Relaxed structures from a DFT study of interstitial H near the interface of HfO2/SiO2 on Si0.75Ge0.25(001) strained to Si

They can include metastable forms and reference structures, such as a clean host or a free molecule. Learned potentials proposed many of the starting structures, and made any amorphous part.

A periodic cell (Ge22H5Hf33O130Si100, charge -1), relaxed in r2SCAN:
290
Lattice="10.8885 0 0 0 10.8885 0 1.0626 -0.3853 38.1647" pbc="T T T"
O 2.846 2.776 0.121
Si 4.05 3.877 0.239
O 8.315 8.149 0.155
Si 9.48 9.286 0.199
Si 2.001 7.068 0.294
Si 4.077 9.399 0.278
Si 1.595 1.761 0.354
Si 7.208 6.994 0.415
Si 7.508 1.819 0.494
Si 9.153 3.588 0.493
Ge 2.839 0.067 1.545
Si 0.253 8.157 1.497
Si 8.528 0.07 1.637
Si 5.688 2.795 1.618
Si 3.078 5.526 1.646
Ge 5.595 8.2 1.637
Ge 8.313 5.404 1.74
Ge 0.072 2.775 1.783
Si 4.308 1.389 2.937
Ge 1.569 4.231 3.002
Si 9.822 6.807 2.958
Si 1.531 9.534 2.97
Ge 7.032 9.633 2.968
Si 6.928 4.108 3.141
Si 4.345 6.824 3.113
Si 9.775 1.308 3.181
Ge 8.417 8.178 4.341
Si 5.628 0.06 4.371
Si 8.358 2.73 4.429
Ge 2.947 2.753 4.353
Si 0.215 5.529 4.433
Si 2.924 8.217 4.37
Si 0.274 -0.029 4.468
Si 5.664 5.492 4.514
Si 1.606 1.385 5.796
Si 6.991 1.384 5.75
Si 4.273 4.121 5.78
Si 9.751 4.114 5.773
Si 7.06 6.85 5.817
Si 1.581 6.871 5.753
Si 9.757 9.534 5.769
Si 4.302 9.566 5.762
Ge 8.374 0.02 7.128
Ge 5.631 2.737 7.137
Si 0.229 2.752 7.148
Si 2.986 0.062 7.157
Ge 2.922 5.499 7.154
Si 8.429 5.491 7.161
Si 5.677 8.214 7.155
Ge 11.087 8.166 7.164
Si 9.758 1.387 8.51
Si 1.562 4.122 8.539
Ge 7.021 4.138 8.529
Si 4.338 6.837 8.53
Ge 1.592 9.584 8.529
Si 4.315 1.389 8.576
Si 9.744 6.815 8.589
Si 7.028 9.554 8.552
Si 5.71 0.046 9.924
Si 11.062 0.022 9.892
Ge 8.382 2.715 9.931
Si 2.975 2.814 9.885
Si 5.655 5.489 9.928
Si 11.116 5.465 9.939
Ge 2.989 8.194 9.939
Si 8.382 8.201 9.928
Si 1.586 1.409 11.109
Si 4.335 4.135 11.34
Si 9.723 4.125 11.269
Si 1.592 6.824 11.308
Si 7.005 6.85 11.272
Si 4.396 9.575 11.28
Si 9.722 9.562 11.328
Si 7.025 1.362 11.38
Ge 2.98 0.12 12.498
Ge 11.097 2.675 12.515
Si 5.685 2.752 12.743
Ge 8.347 5.485 12.669
Si 3.011 5.559 12.688
Ge 5.707 8.206 12.743
Si 11.129 8.203 12.653
Si 8.363 -0.01 12.772
Ge 1.605 4.085 13.856
Si 1.669 9.609 13.87
Si 9.809 1.329 14.019
Si 9.777 6.858 14.024
Si 4.318 1.345 14.056
Si 6.991 4.129 14.148
Si 4.258 6.932 14.188
Ge 7.073 9.539 14.334
Si 2.674 2.517 15.211
Si 8.749 2.988 15.241
Si 10.96 5.234 15.188
Si 0.567 0.191 15.292
Si 3.288 8.8 15.355
Si 5.093 10.438 15.384
Si 5.85 5.782 15.469
Si 8.302 7.829 15.58
O 1.591 1.397 15.703
O 9.848 4.124 15.719
O 7.101 6.764 15.842
H 0.844 5.842 16.289
O 8.23 2.184 16.559
O 3.099 3.303 16.559
O 11.224 10.283 16.709
H 5.332 -0.008 16.788
O 2.517 8.71 16.826
O 5.137 5.5 16.906
O 8.995 8.035 17.045
Si 1.311 9.404 17.697
O 6.483 3.551 17.84
Si 7.885 2.769 18.036
Si 2.625 3.366 18.112
O 10.156 5.905 18.11
H 8.503 10.335 18.062
O 1.106 3.964 18.217
Si 5.35 4.638 18.263
Si 9.856 7.476 18.316
O 11.262 8.27 18.358
O 9.244 3.519 18.511
O 2.702 1.889 18.73
O 3.86 4.202 18.762
Si 10.54 4.477 18.79
O 1.967 10.292 18.871
O 7.509 1.571 19.025
Si 7.987 0.053 19.291
O 6.024 5.391 19.503
Si 2.07 0.79 19.723
O 9.025 7.677 19.702
O 6.699 10.093 19.807
O 0.57 1.319 20.065
O 9.189 0.16 20.375
O 10.685 4.654 20.371
Si 6.38 4.945 21.032
O 2.915 0.633 21.076
Si 10.336 0.96 21.16
O 7.803 4.2 21.202
Si 9.137 7.833 21.319
O 5.22 3.938 21.627
Hf 6.237 9.589 21.62
O 10.326 8.75 21.747
O 3.468 5.867 21.822
O 6.352 6.311 21.831
O 9.925 2.31 22.022
Hf 9.646 4.372 21.982
O 7.742 8.347 22.022
O 1.835 7.902 22.112
O 9.232 6.429 22.166
O 4.487 8.405 22.228
O 7.42 0.029 22.421
O 10.932 0.175 22.444
O 2.791 3.228 22.399
Si 3.895 4.408 22.416
Si 3.266 7.333 22.479
O 4.969 -0.136 22.879
Hf 3.189 1.073 23.007
Hf 0.72 9.177 23.191
O 11.215 4.772 23.308
Hf 7.458 6.613 23.468
O 2.52 10.033 23.553
Hf 6.517 0.895 23.916
O 1.492 1.805 23.861
O 4.875 2.17 23.956
Hf 10.366 1.509 24.063
O 3.764 4.691 24.059
O 8.787 4.857 24.123
O 6.397 4.978 24.097
O 8.314 2.089 24.191
O 3.358 7.283 24.189
Hf 1.791 3.818 24.326
Hf 4.398 9.259 24.32
O 5.898 7.625 24.371
O 11.457 7.788 24.699
Hf 10.352 6.016 24.876
O 8.722 7.448 24.945
O 10.553 10.621 24.906
O 6.169 10.16 25.099
Hf 5.005 5.963 25.21
O 3.684 0.404 25.312
Hf 7.467 3.649 25.253
O 10.918 3.044 25.42
O 1.311 5.484 25.625
O 6.571 1.668 25.904
Hf 4.493 2.265 26.011
O 2.636 3.016 26.077
Hf 2.089 7.326 26.131
O 5.537 4.05 26.228
O 3.637 8.793 26.197
O 6.67 6.253 26.571
O 3.677 6.061 26.695
O 8.528 9.771 26.725
O 9.726 5.975 26.771
Hf 8.246 7.572 26.917
Hf 10.451 10.431 26.934
Hf 6.75 -0.239 27.013
O 1.191 9.108 27.007
O 1.382 0.776 27.051
Hf 2.959 10.486 27.075
O 9.856 1.454 27.244
O 7.949 3.755 27.165
Hf 0.854 2.717 27.294
O 4.646 0.852 27.611
O 6.41 8.799 27.755
Hf 6.444 4.89 28.129
O 1.835 6.887 28.218
O 9.905 7.926 28.186
O 10.343 3.899 28.4
O 7.238 1.067 28.487
O 2.175 3.782 28.488
Hf 8.823 2.486 28.59
O 4.829 3.604 28.685
Hf 3.275 5.482 28.651
O 7.973 6.142 28.773
Hf 9.897 5.85 28.906
O 5.136 6.36 29.047
O 2.703 9.678 29.024
Hf 11.651 8.506 29.124
O 10.56 10.322 29.055
Hf 5.537 1.828 29.429
O 0.88 1.85 29.561
O 7.232 3.435 29.631
Hf 5.7 8.301 29.575
O 5.324 10.432 29.886
O 3.664 1.461 30.131
O 10.996 6.944 30.295
Hf 2.318 2.96 30.36
O 9.239 1.871 30.496
O 2.822 5.124 30.554
O 7.319 8.195 30.56
Hf 3.496 10.307 30.698
Hf 10.85 0.474 30.761
O 9.485 4.636 30.934
O 4.316 8.419 31.075
O 0.915 9.345 31.053
O 5.813 2.45 31.462
Hf 7.885 3.216 31.591
O 1.886 0.82 31.821
O 1.02 3.666 31.837
Si 10.537 4.477 32.132
Si 7.66 8.395 32.121
O 3.473 3.384 32.236
O 7.03 4.909 32.267
Hf 11.118 7.85 32.286
O 9.122 7.84 32.394
O 9.839 0.048 32.464
O 2.337 7.198 32.459
O 7.406 9.939 32.512
Hf 2.461 5.17 32.622
Si 4.779 2.587 32.71
O 11.186 5.795 32.794
O 7.782 1.691 32.855
O 6.452 7.577 32.945
O 3.188 9.822 32.908
Si 8.373 0.221 33.111
O 4.196 1.13 33.141
O 4.68 5.925 33.129
Hf 4.011 7.932 33.13
Si 2.701 0.454 33.193
O 9.732 3.563 33.252
Si 6.328 5.923 33.27
O 5.396 3.321 34.037
O 11.172 8.695 34.097
O 1.882 0.753 34.522
O 2.387 5.166 34.598
O 8.235 0.036 34.743
O 7.147 5.828 34.687
Si 9.948 3.419 34.901
O 3.377 7.587 35.005
O 11.474 2.871 35.257
O 9.229 7.458 35.422
O 3.452 2.537 35.537
O 8.763 2.491 35.461
O 9.604 4.898 35.45
Si 10.733 8.12 35.523
Si 1.922 1.949 35.618
Si 5.08 2.789 35.553
Si 8.457 6.049 35.627
Si 2.4 6.422 35.608
Si 7.774 1.224 35.731
O 6.162 1.558 35.699
O 11.785 6.957 35.92
O 5.428 3.79 36.801
O 10.796 9.209 36.77
O 1.834 1.266 37.091
O 2.823 5.852 37.084
O 7.851 5.981 37.138
O 8.092 0.759 37.243
H 5.795 9.585 37.238
H 10.73 3.655 37.354
O 4.029 7.911 37.976

A periodic cell (Ge22H5Hf33O130Si100, charge -1), relaxed in r2SCAN:
290
Lattice="10.8885 0 0 0 10.8885 0 1.0626 -0.3853 38.1647" pbc="T T T"
O 2.838 2.785 0.075
O 8.304 8.155 0.118
Si 4.047 3.878 0.223
Si 9.474 9.286 0.197
Si 1.593 1.765 0.331
Si 1.996 7.073 0.294
Si 4.064 9.406 0.278
Si 7.202 6.997 0.4
Si 7.5 1.817 0.488
Si 9.139 3.588 0.484
Ge 2.825 0.074 1.541
Si 0.239 8.153 1.497
Si 8.512 0.067 1.634
Si 5.673 2.79 1.607
Si 3.067 5.523 1.638
Ge 5.583 8.198 1.626
Ge 8.3 5.408 1.731
Ge 0.063 2.773 1.763
Si 4.288 1.395 2.939
Ge 1.551 4.231 2.997
Si 9.802 6.809 2.962
Si 1.513 9.54 2.966
Ge 7.013 9.633 2.968
Si 6.909 4.111 3.131
Si 4.329 6.827 3.109
Si 9.76 1.313 3.173
Ge 8.395 8.179 4.348
Si 5.606 0.061 4.373
Si 8.337 2.733 4.425
Ge 2.924 2.755 4.358
Si 0.194 5.528 4.435
Si 2.902 8.22 4.368
Si 0.251 -0.026 4.465
Si 5.643 5.492 4.511
Si 1.577 1.387 5.801
Si 6.966 1.391 5.753
Si 4.25 4.127 5.783
Si 9.723 4.117 5.778
Si 1.556 6.877 5.756
Si 7.031 6.85 5.822
Si 9.734 9.542 5.771
Si 4.274 9.57 5.768
Ge 8.349 0.026 7.133
Ge 5.601 2.741 7.146
Si 2.953 0.063 7.167
Si 11.085 2.753 7.156
Ge 2.897 5.505 7.158
Si 8.397 5.494 7.172
Si 5.644 8.215 7.163
Ge 11.057 8.172 7.173
Si 9.723 1.394 8.527
Si 1.53 4.13 8.54
Ge 6.983 4.146 8.547
Si 4.303 6.843 8.547
Ge 1.557 9.59 8.548
Si 4.277 1.395 8.586
Si 9.705 6.825 8.6
Si 6.998 9.558 8.553
Si 5.678 0.046 9.922
Si 11.02 0.025 9.915
Si 2.931 2.824 9.898
Si 11.085 5.475 9.94
Si 8.336 8.206 9.947
Ge 8.343 2.723 9.952
Si 5.615 5.495 9.954
Ge 2.95 8.195 9.962
Si 1.54 1.425 11.128
Si 9.691 4.146 11.275
Si 1.545 6.823 11.332
Si 6.956 6.862 11.308
Si 4.372 9.58 11.286
Si 6.977 1.36 11.391
Si 4.283 4.145 11.366
Si 9.673 9.563 11.354
Ge 2.955 0.129 12.486
Ge 11.039 2.693 12.536
Ge 8.327 5.506 12.69
Si 2.96 5.569 12.731
Si 11.083 8.205 12.679
Si 8.304 -0.007 12.796
Si 5.631 2.748 12.755
Ge 5.643 8.21 12.79
Si 1.643 9.627 13.84
Ge 1.542 4.093 13.897
Si 9.746 1.346 14.032
Si 4.264 1.341 14.076
Si 6.958 4.128 14.134
Si 9.734 6.875 14.087
Si 4.165 6.97 14.252
Ge 7.007 9.555 14.379
Si 2.607 2.5 15.234
Si 10.888 5.221 15.248
Si 0.51 0.178 15.25
Si 8.672 2.977 15.294
Si 5.811 5.777 15.427
Si 5.006 10.435 15.427
Si 3.13 8.839 15.471
Si 8.243 7.851 15.645
O 1.526 1.382 15.732
O 9.781 4.099 15.784
O 7.037 6.771 15.84
H 0.745 5.818 16.371
O 8.114 2.202 16.622
O 3.061 3.294 16.577
O 11.055 10.193 16.552
H 5.288 0.039 16.806
O 5.16 5.373 16.865
O 2.312 8.807 16.855
O 8.861 8.016 17.155
Si 0.958 9.472 17.875
Si 2.597 3.384 18.124
O 6.465 3.504 18.123
O 9.869 5.767 18.149
Si 7.845 2.651 18.151
O 1.054 3.941 18.218
O 11.327 7.893 18.188
Si 5.322 4.638 18.281
Si 9.816 7.387 18.328
O 9.241 3.322 18.677
O 2.745 1.938 18.79
O 3.816 4.261 18.782
Si 10.472 4.405 18.788
H 10.754 10.016 18.777
O 2.135 10.273 18.809
O 7.448 1.402 19.073
O 5.961 5.566 19.454
Si 2.14 0.733 19.668
O 9.083 7.68 19.795
O 0.646 1.286 20.075
O 6.717 10.021 20.15
Si 7.559 0.514 20.401
O 10.721 4.682 20.36
O 9.151 0.272 20.64
O 2.997 0.577 21.045
Si 6.393 5.154 20.96
Si 10.449 1.017 21.202
O 7.839 4.508 21.257
Si 9.23 7.949 21.378
Hf 6.019 8.754 21.451
O 5.288 4.121 21.589
O 6.372 6.616 21.685
O 7.063 1.201 21.777
O 3.266 5.739 21.831
O 10.354 8.943 21.802
Hf 9.738 4.436 21.974
O 10.074 2.393 22.075
O 4.165 8.212 22.077
O 7.867 8.505 22.199
O 2.845 3.133 22.339
O 9.358 6.546 22.255
O 1.561 7.678 22.32
Si 3.898 4.343 22.35
O 11.107 0.267 22.493
Si 3.023 7.164 22.538
O 5.447 10.226 22.73
Hf 3.149 1.018 22.936
O 11.306 4.798 23.306
Hf 0.713 9.223 23.291
Hf 7.597 6.598 23.479
O 2.614 9.937 23.459
Hf 6.593 0.83 23.665
O 4.912 1.927 23.731
O 1.606 1.801 23.916
O 3.86 4.572 24.013
O 6.481 4.973 23.988
Hf 10.453 1.525 24.097
O 8.872 4.837 24.121
O 8.42 1.958 24.156
O 3.355 7.177 24.216
O 5.898 7.579 24.213
Hf 1.858 3.812 24.331
Hf 4.464 9.163 24.27
O 11.474 7.813 24.829
Hf 10.442 6.016 24.881
O 8.735 7.428 24.942
O 10.645 10.587 24.89
O 6.232 10.13 25.047
Hf 5.053 5.898 25.145
O 3.73 0.322 25.232
Hf 7.52 3.58 25.17
O 11.004 3.056 25.418
O 1.387 5.463 25.629
O 6.591 1.651 25.696
Hf 4.552 2.178 25.865
O 2.73 2.997 26.065
O 5.603 3.99 26.106
Hf 2.169 7.3 26.165
O 3.728 8.753 26.185
O 6.707 6.257 26.493
O 3.77 6.001 26.671
O 8.617 9.749 26.677
O 9.798 5.979 26.762
Hf 6.838 -0.257 26.9
Hf 8.309 7.565 26.931
Hf 10.537 10.403 26.938
O 1.467 0.758 27.012
O 1.294 9.105 27.028
O 8.007 3.738 27.068
Hf 3.037 10.457 27.053
O 9.934 1.433 27.195
Hf 0.949 2.699 27.304
O 4.701 0.887 27.516
O 6.5 8.811 27.714
Hf 6.518 4.897 28.049
O 1.952 6.886 28.23
O 9.986 7.927 28.174
O 7.274 1.117 28.347
O 10.4 3.895 28.359
Hf 8.886 2.478 28.531
O 2.244 3.777 28.479
O 4.908 3.664 28.631
Hf 3.389 5.454 28.65
O 8.036 6.15 28.708
Hf 9.967 5.839 28.897
O 5.232 6.379 29.01
O 2.784 9.7 29.025
O 10.628 10.316 29.031
Hf 0.844 8.495 29.13
Hf 5.602 1.863 29.354
O 0.929 1.85 29.511
Hf 5.769 8.319 29.538
O 7.304 3.448 29.561
O 5.414 10.475 29.825
O 3.732 1.493 30.056
O 11.073 6.923 30.272
O 9.282 1.862 30.432
Hf 2.361 2.955 30.354
O 2.905 5.101 30.54
O 7.386 8.196 30.518
Hf 10.903 0.473 30.737
Hf 3.608 10.349 30.676
O 9.541 4.647 30.892
O 4.409 8.457 31.047
O 0.929 9.346 31.043
O 5.854 2.488 31.396
Hf 7.932 3.226 31.545
O 1.951 0.839 31.761
O 1.058 3.671 31.811
Si 10.578 4.487 32.109
Si 7.713 8.391 32.087
O 3.504 3.366 32.227
O 7.076 4.914 32.222
Hf 11.166 7.853 32.29
O 9.885 0.076 32.434
O 2.393 7.198 32.415
O 9.173 7.828 32.355
O 7.465 9.937 32.468
Hf 2.513 5.169 32.611
Si 4.835 2.588 32.669
O 7.81 1.691 32.785
O 11.234 5.798 32.777
O 6.502 7.575 32.903
O 3.217 9.824 32.862
O 4.264 1.106 33.047
Si 8.411 0.231 33.076
Si 2.752 0.462 33.148
O 4.725 5.928 33.09
Hf 4.056 7.936 33.109
O 9.755 3.573 33.21
Si 6.375 5.923 33.235
O 5.441 3.312 34
O 11.196 8.711 34.082
O 1.924 0.77 34.464
O 2.439 5.179 34.576
O 7.184 5.826 34.65
O 8.26 0.051 34.701
Si 9.974 3.424 34.871
O 3.417 7.592 34.969
O 11.503 2.876 35.205
O 8.783 2.496 35.409
O 9.634 4.904 35.412
O 9.257 7.459 35.387
O 3.484 2.536 35.476
Si 5.11 2.792 35.527
Si 10.756 8.129 35.513
Si 1.952 1.955 35.581
Si 8.486 6.051 35.608
Si 2.438 6.432 35.594
Si 7.8 1.228 35.708
O 6.188 1.556 35.66
O 11.818 6.964 35.873
O 5.444 3.787 36.777
O 10.813 9.205 36.761
O 1.853 1.269 37.044
O 2.843 5.863 37.066
O 7.869 5.982 37.108
O 8.119 0.767 37.213
H 5.776 9.593 37.233
H 10.698 3.635 37.329
O 4.011 7.924 37.965

A periodic cell (Ge22H5Hf33O130Si100, charge -1), relaxed in r2SCAN:
290
Lattice="10.8885 0 0 0 10.8885 0 1.0626 -0.3853 38.1647" pbc="T T T"
O 2.865 2.763 0.08
O 8.336 8.132 0.126
Si 4.068 3.865 0.224
Si 9.496 9.273 0.198
Si 1.615 1.749 0.334
Si 2.021 7.06 0.292
Si 4.097 9.387 0.275
Si 7.226 6.982 0.406
Si 7.525 1.804 0.487
Si 9.17 3.571 0.484
Ge 2.855 0.055 1.536
Si 0.27 8.143 1.494
Si 8.54 0.054 1.633
Si 5.703 2.78 1.605
Si 3.094 5.51 1.637
Ge 5.614 8.186 1.633
Ge 8.331 5.391 1.73
Ge 0.093 2.759 1.769
Si 4.325 1.374 2.93
Ge 1.588 4.213 2.999
Si 9.839 6.791 2.955
Si 1.55 9.521 2.965
Ge 7.05 9.616 2.97
Si 6.946 4.092 3.132
Si 4.363 6.807 3.108
Si 9.794 1.293 3.174
Ge 8.437 8.161 4.343
Si 5.645 0.045 4.37
Ge 2.968 2.735 4.351
Si 8.376 2.714 4.425
Si 0.233 5.512 4.432
Si 2.942 8.2 4.367
Si 0.291 -0.046 4.463
Si 5.683 5.474 4.509
Si 1.627 1.364 5.793
Si 7.008 1.369 5.752
Si 4.295 4.104 5.779
Si 9.769 4.097 5.774
Si 7.077 6.83 5.816
Si 1.599 6.855 5.755
Si 4.319 9.549 5.762
Si 9.776 9.52 5.769
Ge 8.393 0.004 7.13
Si 0.252 2.73 7.144
Ge 5.65 2.722 7.145
Si 3.003 0.043 7.161
Ge 2.942 5.478 7.154
Si 8.446 5.475 7.165
Ge 0.216 8.153 7.169
Si 5.694 8.195 7.155
Si 9.784 1.37 8.512
Si 1.583 4.095 8.539
Ge 7.043 4.121 8.541
Si 4.358 6.815 8.532
Ge 1.609 9.569 8.542
Si 4.33 1.372 8.582
Si 9.761 6.799 8.595
Si 7.046 9.534 8.552
Si 5.733 0.029 9.921
Si 11.078 0.009 9.91
Ge 8.422 2.705 9.938
Si 2.987 2.791 9.903
Si 11.135 5.437 9.934
Si 5.673 5.471 9.939
Ge 3.003 8.165 9.941
Si 8.397 8.185 9.938
Si 1.588 1.402 11.143
Si 9.754 4.117 11.294
Si 1.61 6.779 11.307
Si 7.025 6.828 11.288
Si 9.738 9.542 11.345
Si 4.41 9.557 11.266
Si 7.067 1.342 11.367
Si 4.354 4.115 11.354
Ge 2.995 0.087 12.492
Ge 11.116 2.683 12.576
Si 11.132 8.144 12.644
Si 5.742 2.734 12.725
Si 3.02 5.528 12.713
Ge 8.375 5.476 12.7
Ge 5.714 8.195 12.736
Si 8.385 -0.016 12.793
Si 1.671 9.546 13.831
Ge 1.638 4.071 13.944
Si 4.373 1.324 14.001
Si 9.804 1.337 14.072
Si 9.79 6.848 14.08
Si 7.026 4.103 14.166
Si 4.28 6.92 14.186
Ge 7.067 9.528 14.33
Si 0.588 0.145 15.233
Si 2.781 2.469 15.221
Si 10.97 5.224 15.259
Si 8.748 2.979 15.35
Si 3.278 8.777 15.353
Si 5.085 10.425 15.372
O 1.75 1.238 15.483
Si 5.878 5.764 15.457
Si 8.29 7.858 15.615
O 9.854 4.119 15.798
O 7.12 6.754 15.867
H 0.821 5.86 16.366
O 3.257 3.125 16.602
O 8.2 2.23 16.69
O 11.229 10.295 16.675
H 5.325 -0.009 16.771
O 2.485 8.681 16.819
O 5.138 5.44 16.853
O 8.907 8.175 17.108
H 1.355 2.208 17.6
Si 1.306 9.437 17.68
O 6.439 3.565 18.03
Si 2.424 3.164 18.092
Si 7.853 2.795 18.178
Si 5.19 4.608 18.249
O 9.992 6.014 18.151
O 1.128 4.279 18.354
Si 9.783 7.596 18.362
O 11.211 8.363 18.403
O 9.213 3.577 18.652
O 3.706 4.227 18.681
Si 10.511 4.608 18.816
O 2.032 10.355 18.794
O 7.481 1.574 19.162
O 2.973 2.002 19.186
O 5.847 5.536 19.443
Si 2.142 0.776 19.766
O 8.978 7.817 19.791
O 0.605 1.256 20.087
O 6.647 10.109 20.139
Si 7.532 0.576 20.413
O 10.615 4.852 20.413
O 9.125 0.258 20.602
Si 6.302 5.176 20.944
O 2.855 0.385 21.174
Si 10.396 1.026 21.213
O 7.75 4.534 21.269
Si 9.144 8 21.393
Hf 5.952 8.812 21.436
O 5.222 4.141 21.615
O 6.314 6.658 21.655
O 7.071 1.204 21.826
O 3.184 5.738 21.849
O 10.304 8.953 21.802
Hf 9.644 4.454 21.983
O 10.012 2.411 22.059
O 4.116 8.219 22.096
O 9.257 6.583 22.242
O 7.785 8.569 22.207
O 1.509 7.701 22.326
O 2.793 3.105 22.367
Si 3.824 4.338 22.354
O 11.009 0.274 22.522
Si 2.966 7.169 22.547
O 5.366 10.258 22.743
Hf 3.1 1 23.01
O 11.233 4.8 23.322
Hf 0.651 9.229 23.311
Hf 7.518 6.609 23.47
O 2.543 9.915 23.547
Hf 6.543 0.837 23.696
O 4.877 1.948 23.761
O 1.537 1.794 23.943
O 3.789 4.576 24.022
O 6.416 4.983 23.992
Hf 10.386 1.533 24.112
O 8.803 4.859 24.12
O 8.364 1.986 24.174
O 3.296 7.177 24.227
O 5.835 7.578 24.23
Hf 1.792 3.814 24.338
Hf 4.415 9.155 24.283
O 11.408 7.817 24.839
Hf 10.38 6.021 24.887
O 8.667 7.432 24.941
O 10.574 10.597 24.909
Hf 4.988 5.895 25.149
O 6.185 10.128 25.058
O 3.686 0.343 25.237
Hf 7.464 3.598 25.179
O 10.945 3.066 25.436
O 1.329 5.47 25.638
O 6.547 1.652 25.724
Hf 4.507 2.192 25.89
O 2.676 3 26.074
O 5.551 3.998 26.115
Hf 2.113 7.304 26.167
O 3.681 8.757 26.197
O 6.654 6.255 26.503
O 3.714 6.004 26.681
O 8.562 9.752 26.693
O 9.734 5.979 26.768
Hf 6.78 -0.255 26.916
Hf 8.252 7.567 26.93
O 1.416 0.76 27.021
O 1.243 9.107 27.033
Hf 10.482 10.404 26.951
O 7.956 3.74 27.079
Hf 2.986 10.46 27.059
O 9.888 1.435 27.212
Hf 0.901 2.701 27.312
O 4.655 0.878 27.528
O 6.45 8.804 27.721
Hf 6.47 4.899 28.06
O 1.901 6.888 28.238
O 9.94 7.928 28.177
O 7.232 1.114 28.364
O 10.354 3.9 28.37
Hf 8.839 2.483 28.54
O 2.199 3.78 28.489
O 4.864 3.652 28.635
Hf 3.337 5.461 28.655
O 7.985 6.153 28.722
Hf 9.917 5.845 28.901
O 5.183 6.374 29.02
O 2.738 9.7 29.026
O 10.582 10.316 29.046
Hf 11.686 8.497 29.135
Hf 5.563 1.859 29.366
O 0.895 1.851 29.524
Hf 5.734 8.312 29.549
O 7.261 3.45 29.575
O 5.372 10.464 29.832
O 3.696 1.485 30.07
O 11.026 6.926 30.279
O 9.245 1.863 30.44
Hf 2.331 2.954 30.36
O 7.353 8.194 30.53
O 2.872 5.1 30.55
Hf 10.868 0.475 30.745
Hf 3.565 10.339 30.68
O 9.506 4.644 30.906
O 0.902 9.344 31.049
O 4.368 8.447 31.052
O 5.824 2.479 31.406
Hf 7.899 3.223 31.553
O 1.919 0.834 31.775
O 1.029 3.668 31.819
Si 10.549 4.482 32.118
Si 7.683 8.393 32.097
O 3.477 3.364 32.237
O 7.05 4.912 32.236
Hf 11.137 7.849 32.293
O 9.855 0.074 32.443
O 2.364 7.192 32.425
O 9.144 7.835 32.369
O 7.431 9.94 32.475
Hf 2.482 5.164 32.618
Si 4.807 2.582 32.678
O 7.782 1.692 32.802
O 11.205 5.794 32.784
O 6.474 7.576 32.916
O 3.192 9.818 32.87
Si 8.382 0.23 33.084
O 4.236 1.103 33.063
O 4.703 5.925 33.105
Hf 4.029 7.931 33.114
Si 2.726 0.456 33.157
O 9.737 3.564 33.223
Si 6.352 5.923 33.248
O 5.425 3.303 34.007
O 11.185 8.701 34.088
O 1.908 0.761 34.48
O 2.416 5.171 34.584
O 8.242 0.043 34.709
O 7.17 5.827 34.661
Si 9.963 3.416 34.88
O 3.396 7.588 34.978
O 11.492 2.868 35.218
O 8.774 2.488 35.425
O 9.622 4.896 35.422
O 9.247 7.455 35.398
O 3.473 2.533 35.489
Si 5.101 2.785 35.534
Si 10.748 8.121 35.519
Si 1.943 1.949 35.593
Si 8.476 6.046 35.615
Si 2.423 6.424 35.601
Si 7.79 1.22 35.718
O 6.178 1.549 35.676
O 11.805 6.954 35.89
O 5.446 3.786 36.778
O 10.815 9.203 36.763
O 1.858 1.262 37.058
O 2.844 5.853 37.069
O 7.868 5.974 37.12
O 8.12 0.753 37.22
H 5.814 9.572 37.232
H 10.735 3.626 37.334
O 4.05 7.899 37.962
